Relaxed surfaces of CaGe2O5 (Pbam)

Miller indices refer to the conventional cell with roughly a = 7.3 Å, b = 8.3 Å, c = 5.7 Å. A slab's termination, or an adsorbate's site, needn't be the most stable one. Unless it was free, the lattice is the bulk crystal's, which may come from another functional.

A (201) slab with H added as an adsorbate (12 Ca, 24 Ge, 1 H and 60 O atoms, net moment 1 μB), relaxed in r2SCAN with the first 62 atoms held:
97
Lattice="8.2944 0 0 0 13.5825 0 0 0 24.4403" pbc="T T F"
O 5.956 0.837 6.082
O 6.486 7.628 6.082
Ca 5.743 5.634 6.82
Ca 6.698 12.426 6.82
O 4.451 3.511 6.875
O 7.979 4.989 6.94
O 7.991 10.302 6.875
O 4.463 11.78 6.94
Ge 5.313 2.025 7.099
Ge 7.129 8.816 7.099
O 1.015 2.054 7.258
O 3.132 8.846 7.258
Ge 8.226 3.38 7.626
Ge 4.215 10.171 7.626
O 6.699 2.683 8.09
O 5.743 9.474 8.09
O 1.821 6.313 8.175
O 2.326 13.105 8.175
O 4.552 1 8.446
O 7.89 7.791 8.446
O 4.297 6.354 8.493
O 8.144 13.145 8.493
Ca 2.971 4.224 8.592
Ca 1.176 11.016 8.592
Ge 1.244 0.892 8.66
Ge 0.108 5.946 8.717
Ge 2.904 7.683 8.66
Ge 4.039 12.737 8.717
O 0.562 4.152 9.123
O 3.586 10.943 9.123
O 6.626 5.628 9.23
O 5.815 12.42 9.23
O 2.453 2 9.531
O 1.694 8.792 9.531
Ge 7.062 0.016 9.97
O 0.052 1.39 10.004
O 4.603 3.468 10.003
Ge 5.379 6.807 9.97
O 4.095 8.181 10.004
O 7.838 10.259 10.003
Ge 4.142 1.632 10.217
Ge 0.005 8.423 10.217
Ca 6.88 3.345 10.339
Ca 5.562 10.136 10.339
O 0.585 6.6 10.521
O 3.562 13.391 10.521
O 5.87 1.167 10.746
O 6.572 7.959 10.746
O 2.425 4.538 11.194
O 1.722 11.329 11.194
O 4.732 5.896 11.419
O 7.71 12.687 11.419
Ca 1.415 2.36 11.601
Ca 2.733 9.151 11.601
Ge 4.152 4.073 11.723
Ge 8.29 10.864 11.723
O 3.691 2.237 11.937
O 8.242 4.315 11.936
O 0.456 9.028 11.937
O 4.199 11.106 11.936
Ge 1.232 5.689 11.971
Ge 2.915 12.48 11.971
O 5.83 3.707 12.393
O 6.604 10.482 12.419
O 1.696 0.088 12.632
O 2.513 6.862 12.7
O 4.708 8.361 12.819
O 7.773 1.583 13.034
Ge 4.288 6.561 13.198
Ca 5.418 1.445 13.288
Ge 7.062 4.791 13.283
Ca 7.076 8.272 13.283
Ge 5.406 11.61 13.274
Ge 8.253 13.37 13.301
O 0.17 6.189 13.415
O 4.015 12.921 13.445
O 3.736 4.694 13.509
O 0.46 11.472 13.489
O 5.98 6.199 13.722
O 6.5 12.94 13.767
O 2.473 9.57 13.922
O 1.546 3.085 13.956
Ge 4.101 9.1 14.34
Ge 0.05 2.283 14.691
Ge 3.049 3.538 14.72
O 7.249 3.782 14.711
O 5.121 10.463 14.692
Ge 1.136 10.45 14.84
Ca 1.567 7.169 14.896
O 0.478 0.406 14.972
O 3.882 7.465 15.013
O 3.93 2.117 15.07
O 0.184 9.011 15.068
Ca 2.646 13.522 15.171
O 1.933 11.5 15.892
O 2.607 4.772 15.955
H 3.375 5.008 16.49

A (201) slab with H added as an adsorbate (12 Ca, 24 Ge, 1 H and 60 O atoms), relaxed in r2SCAN with the first 62 atoms held:
97
Lattice="8.2944 0 0 0 13.5825 0 0 0 24.4403" pbc="T T F"
O 5.956 0.837 6.082
O 6.486 7.628 6.082
Ca 5.743 5.634 6.82
Ca 6.698 12.426 6.82
O 4.451 3.511 6.875
O 7.979 4.989 6.94
O 7.991 10.302 6.875
O 4.463 11.78 6.94
Ge 5.313 2.025 7.099
Ge 7.129 8.816 7.099
O 1.015 2.054 7.258
O 3.132 8.846 7.258
Ge 8.226 3.38 7.626
Ge 4.215 10.171 7.626
O 6.699 2.683 8.09
O 5.743 9.474 8.09
O 1.821 6.313 8.175
O 2.326 13.105 8.175
O 4.552 1 8.446
O 7.89 7.791 8.446
O 4.297 6.354 8.493
O 8.144 13.145 8.493
Ca 2.971 4.224 8.592
Ca 1.176 11.016 8.592
Ge 1.244 0.892 8.66
Ge 0.108 5.946 8.717
Ge 2.904 7.683 8.66
Ge 4.039 12.737 8.717
O 0.562 4.152 9.123
O 3.586 10.943 9.123
O 6.626 5.628 9.23
O 5.815 12.42 9.23
O 2.453 2 9.531
O 1.694 8.792 9.531
Ge 7.062 0.016 9.97
O 0.052 1.39 10.004
O 4.603 3.468 10.003
Ge 5.379 6.807 9.97
O 4.095 8.181 10.004
O 7.838 10.259 10.003
Ge 4.142 1.632 10.217
Ge 0.005 8.423 10.217
Ca 6.88 3.345 10.339
Ca 5.562 10.136 10.339
O 0.585 6.6 10.521
O 3.562 13.391 10.521
O 5.87 1.167 10.746
O 6.572 7.959 10.746
O 2.425 4.538 11.194
O 1.722 11.329 11.194
O 4.732 5.896 11.419
O 7.71 12.687 11.419
Ca 1.415 2.36 11.601
Ca 2.733 9.151 11.601
Ge 4.152 4.073 11.723
Ge 8.29 10.864 11.723
O 3.691 2.237 11.937
O 8.242 4.315 11.936
O 0.456 9.028 11.937
O 4.199 11.106 11.936
Ge 1.232 5.689 11.971
Ge 2.915 12.48 11.971
O 5.85 3.714 12.425
O 6.588 10.499 12.399
O 1.669 0.094 12.723
O 2.475 6.868 12.706
O 4.683 8.362 12.82
O 7.716 1.596 13.195
Ge 7.031 4.893 13.247
Ge 4.244 6.568 13.211
Ge 8.166 13.267 13.212
Ca 5.323 1.451 13.342
Ge 5.365 11.573 13.303
O 0.135 6.199 13.397
Ca 7.11 8.32 13.355
O 3.758 4.719 13.495
O 0.406 11.406 13.463
O 3.98 12.928 13.463
O 5.955 6.244 13.745
O 6.443 12.935 13.818
O 1.661 2.995 13.858
O 2.565 9.839 13.895
Ge 4.074 9.096 14.344
Ge 0.098 2.599 14.491
O 5.181 10.402 14.708
Ge 3.036 3.696 14.849
O 7.323 3.933 14.757
Ge 1.159 10.479 14.854
O 3.811 7.48 15.001
Ca 2.528 0.156 15.074
O 3.916 2.218 15.071
Ca 1.573 6.862 15.109
O 0.324 8.981 15.118
O 1.689 11.778 15.819
O 0.565 1.58 15.883
O 2.324 4.858 15.853
H 8.136 1.21 16.401

A (201) slab with H added as an adsorbate (12 Ca, 24 Ge, 1 H and 60 O atoms, net moment 1 μB), relaxed in r2SCAN with the first 62 atoms held:
97
Lattice="8.2944 0 0 0 13.5825 0 0 0 24.4403" pbc="T T F"
O 5.956 0.837 6.082
O 6.486 7.628 6.082
Ca 5.743 5.634 6.82
Ca 6.698 12.426 6.82
O 4.451 3.511 6.875
O 7.979 4.989 6.94
O 7.991 10.302 6.875
O 4.463 11.78 6.94
Ge 5.313 2.025 7.099
Ge 7.129 8.816 7.099
O 1.015 2.054 7.258
O 3.132 8.846 7.258
Ge 8.226 3.38 7.626
Ge 4.215 10.171 7.626
O 6.699 2.683 8.09
O 5.743 9.474 8.09
O 1.821 6.313 8.175
O 2.326 13.105 8.175
O 4.552 1 8.446
O 7.89 7.791 8.446
O 4.297 6.354 8.493
O 8.144 13.145 8.493
Ca 2.971 4.224 8.592
Ca 1.176 11.016 8.592
Ge 1.244 0.892 8.66
Ge 0.108 5.946 8.717
Ge 2.904 7.683 8.66
Ge 4.039 12.737 8.717
O 0.562 4.152 9.123
O 3.586 10.943 9.123
O 6.626 5.628 9.23
O 5.815 12.42 9.23
O 2.453 2 9.531
O 1.694 8.792 9.531
Ge 7.062 0.016 9.97
O 0.052 1.39 10.004
O 4.603 3.468 10.003
Ge 5.379 6.807 9.97
O 4.095 8.181 10.004
O 7.838 10.259 10.003
Ge 4.142 1.632 10.217
Ge 0.005 8.423 10.217
Ca 6.88 3.345 10.339
Ca 5.562 10.136 10.339
O 0.585 6.6 10.521
O 3.562 13.391 10.521
O 5.87 1.167 10.746
O 6.572 7.959 10.746
O 2.425 4.538 11.194
O 1.722 11.329 11.194
O 4.732 5.896 11.419
O 7.71 12.687 11.419
Ca 1.415 2.36 11.601
Ca 2.733 9.151 11.601
Ge 4.152 4.073 11.723
Ge 8.29 10.864 11.723
O 3.691 2.237 11.937
O 8.242 4.315 11.936
O 0.456 9.028 11.937
O 4.199 11.106 11.936
Ge 1.232 5.689 11.971
Ge 2.915 12.48 11.971
O 5.849 3.717 12.419
O 6.586 10.489 12.398
O 1.68 0.114 12.634
O 2.477 6.867 12.706
O 4.684 8.359 12.814
O 7.71 1.603 13.191
Ge 7.029 4.894 13.243
Ge 4.244 6.566 13.211
Ca 5.321 1.439 13.337
Ge 5.365 11.571 13.292
Ge 8.197 13.268 13.277
O 0.135 6.2 13.394
Ca 7.112 8.32 13.354
O 3.756 4.718 13.492
O 0.413 11.385 13.459
O 3.946 12.899 13.486
O 5.955 6.245 13.743
O 6.421 12.937 13.766
O 1.658 2.992 13.863
O 2.565 9.824 13.892
Ge 4.079 9.097 14.336
Ge 0.09 2.6 14.489
O 7.32 3.938 14.749
O 5.185 10.401 14.699
Ge 3.036 3.691 14.849
Ge 1.16 10.466 14.853
O 3.82 7.484 15
Ca 2.478 0.148 15.054
O 3.915 2.213 15.064
Ca 1.577 6.861 15.107
O 0.324 8.969 15.114
O 2.336 4.863 15.849
O 1.698 11.75 15.829
O 0.549 1.63 15.915
H 8.114 1.227 16.398

A (201) slab (12 Ca, 24 Ge and 60 O atoms), relaxed in HSE06+D4 with the first 62 atoms held:
96
Lattice="8.2944 0 0 0 13.5825 0 0 0 24.4403" pbc="T T F"
O 5.956 0.837 6.082
O 6.486 7.628 6.082
Ca 5.743 5.634 6.82
Ca 6.698 12.426 6.82
O 4.451 3.511 6.875
O 7.979 4.989 6.94
O 7.991 10.302 6.875
O 4.463 11.78 6.94
Ge 5.313 2.025 7.099
Ge 7.129 8.816 7.099
O 1.015 2.054 7.258
O 3.132 8.846 7.258
Ge 8.226 3.38 7.626
Ge 4.215 10.171 7.626
O 6.699 2.683 8.09
O 5.743 9.474 8.09
O 1.821 6.313 8.175
O 2.326 13.105 8.175
O 4.552 1 8.446
O 7.89 7.791 8.446
O 4.297 6.354 8.493
O 8.144 13.145 8.493
Ca 2.971 4.224 8.592
Ca 1.176 11.016 8.592
Ge 1.244 0.892 8.66
Ge 0.108 5.946 8.717
Ge 2.904 7.683 8.66
Ge 4.039 12.737 8.717
O 0.562 4.152 9.123
O 3.586 10.943 9.123
O 6.626 5.628 9.23
O 5.815 12.42 9.23
O 2.453 2 9.531
O 1.694 8.792 9.531
Ge 7.062 0.016 9.97
O 0.052 1.39 10.004
O 4.603 3.468 10.003
Ge 5.379 6.807 9.97
O 4.095 8.181 10.004
O 7.838 10.259 10.003
Ge 4.142 1.632 10.217
Ge 0.005 8.423 10.217
Ca 6.88 3.345 10.339
Ca 5.562 10.136 10.339
O 0.585 6.6 10.521
O 3.562 13.391 10.521
O 5.87 1.167 10.746
O 6.572 7.959 10.746
O 2.425 4.538 11.194
O 1.722 11.329 11.194
O 4.732 5.896 11.419
O 7.71 12.687 11.419
Ca 1.415 2.36 11.601
Ca 2.733 9.151 11.601
Ge 4.152 4.073 11.723
Ge 8.29 10.864 11.723
O 3.691 2.237 11.937
O 8.242 4.315 11.936
O 0.456 9.028 11.937
O 4.199 11.106 11.936
Ge 1.232 5.689 11.971
Ge 2.915 12.48 11.971
O 5.842 3.711 12.395
O 6.6 10.502 12.395
O 1.663 0.063 12.701
O 2.484 6.855 12.701
O 7.733 1.547 12.799
O 4.708 8.338 12.799
Ge 4.26 6.55 13.202
Ge 8.181 13.341 13.202
Ca 5.32 1.475 13.327
Ge 7.051 4.812 13.265
Ca 7.122 8.266 13.327
Ge 5.391 11.603 13.265
O 0.152 6.138 13.432
O 3.996 12.929 13.432
O 3.75 4.704 13.48
O 0.397 11.495 13.48
O 5.972 6.18 13.737
O 6.47 12.972 13.737
O 1.592 3.012 13.838
O 2.555 9.804 13.838
Ge 0.063 2.321 14.287
Ge 4.084 9.112 14.287
O 7.284 3.645 14.654
O 5.158 10.437 14.654
Ge 2.98 3.678 14.813
Ge 1.167 10.47 14.813
O 0.309 0.714 14.964
O 3.841 2.198 15.038
O 3.838 7.505 14.964
O 0.306 8.989 15.038
Ca 2.544 0.067 15.088
Ca 1.603 6.858 15.088
O 2.333 4.866 15.822
O 1.814 11.658 15.822

A (201) slab with H added as an adsorbate (12 Ca, 24 Ge, 1 H and 60 O atoms, net moment 1 μB), relaxed in HSE06+D4 with the first 62 atoms held:
97
Lattice="8.2944 0 0 0 13.5825 0 0 0 24.4403" pbc="T T F"
O 5.956 0.837 6.082
O 6.486 7.628 6.082
Ca 5.743 5.634 6.82
Ca 6.698 12.426 6.82
O 4.451 3.511 6.875
O 7.979 4.989 6.94
O 7.991 10.302 6.875
O 4.463 11.78 6.94
Ge 5.313 2.025 7.099
Ge 7.129 8.816 7.099
O 1.015 2.054 7.258
O 3.132 8.846 7.258
Ge 8.226 3.38 7.626
Ge 4.215 10.171 7.626
O 6.699 2.683 8.09
O 5.743 9.474 8.09
O 1.821 6.313 8.175
O 2.326 13.105 8.175
O 4.552 1 8.446
O 7.89 7.791 8.446
O 4.297 6.354 8.493
O 8.144 13.145 8.493
Ca 2.971 4.224 8.592
Ca 1.176 11.016 8.592
Ge 1.244 0.892 8.66
Ge 0.108 5.946 8.717
Ge 2.904 7.683 8.66
Ge 4.039 12.737 8.717
O 0.562 4.152 9.123
O 3.586 10.943 9.123
O 6.626 5.628 9.23
O 5.815 12.42 9.23
O 2.453 2 9.531
O 1.694 8.792 9.531
Ge 7.062 0.016 9.97
O 0.052 1.39 10.004
O 4.603 3.468 10.003
Ge 5.379 6.807 9.97
O 4.095 8.181 10.004
O 7.838 10.259 10.003
Ge 4.142 1.632 10.217
Ge 0.005 8.423 10.217
Ca 6.88 3.345 10.339
Ca 5.562 10.136 10.339
O 0.585 6.6 10.521
O 3.562 13.391 10.521
O 5.87 1.167 10.746
O 6.572 7.959 10.746
O 2.425 4.538 11.194
O 1.722 11.329 11.194
O 4.732 5.896 11.419
O 7.71 12.687 11.419
Ca 1.415 2.36 11.601
Ca 2.733 9.151 11.601
Ge 4.152 4.073 11.723
Ge 8.29 10.864 11.723
O 3.691 2.237 11.937
O 8.242 4.315 11.936
O 0.456 9.028 11.937
O 4.199 11.106 11.936
Ge 1.232 5.689 11.971
Ge 2.915 12.48 11.971
O 5.83 3.715 12.378
O 6.603 10.486 12.403
O 1.689 0.076 12.619
O 2.517 6.849 12.692
O 4.707 8.353 12.804
O 7.768 1.578 13.014
Ge 4.291 6.559 13.179
Ca 5.414 1.44 13.269
Ge 7.061 4.791 13.268
Ca 7.075 8.268 13.258
Ge 5.403 11.607 13.258
Ge 8.244 13.369 13.273
O 0.174 6.185 13.401
O 4.01 12.912 13.432
O 3.741 4.692 13.497
O 0.448 11.47 13.474
O 5.983 6.198 13.694
O 6.493 12.939 13.732
O 1.55 3.067 13.935
O 2.481 9.579 13.898
Ge 4.1 9.098 14.313
Ge 0.047 2.277 14.659
Ge 3.046 3.531 14.693
O 7.259 3.78 14.684
O 5.121 10.455 14.663
Ge 1.138 10.446 14.808
O 0.471 0.41 14.936
Ca 1.569 7.164 14.865
O 3.928 2.115 15.041
O 3.879 7.47 14.982
O 0.196 9.006 15.036
Ca 2.632 13.518 15.138
O 2.588 4.753 15.927
O 1.931 11.497 15.856
H 3.331 4.973 16.494
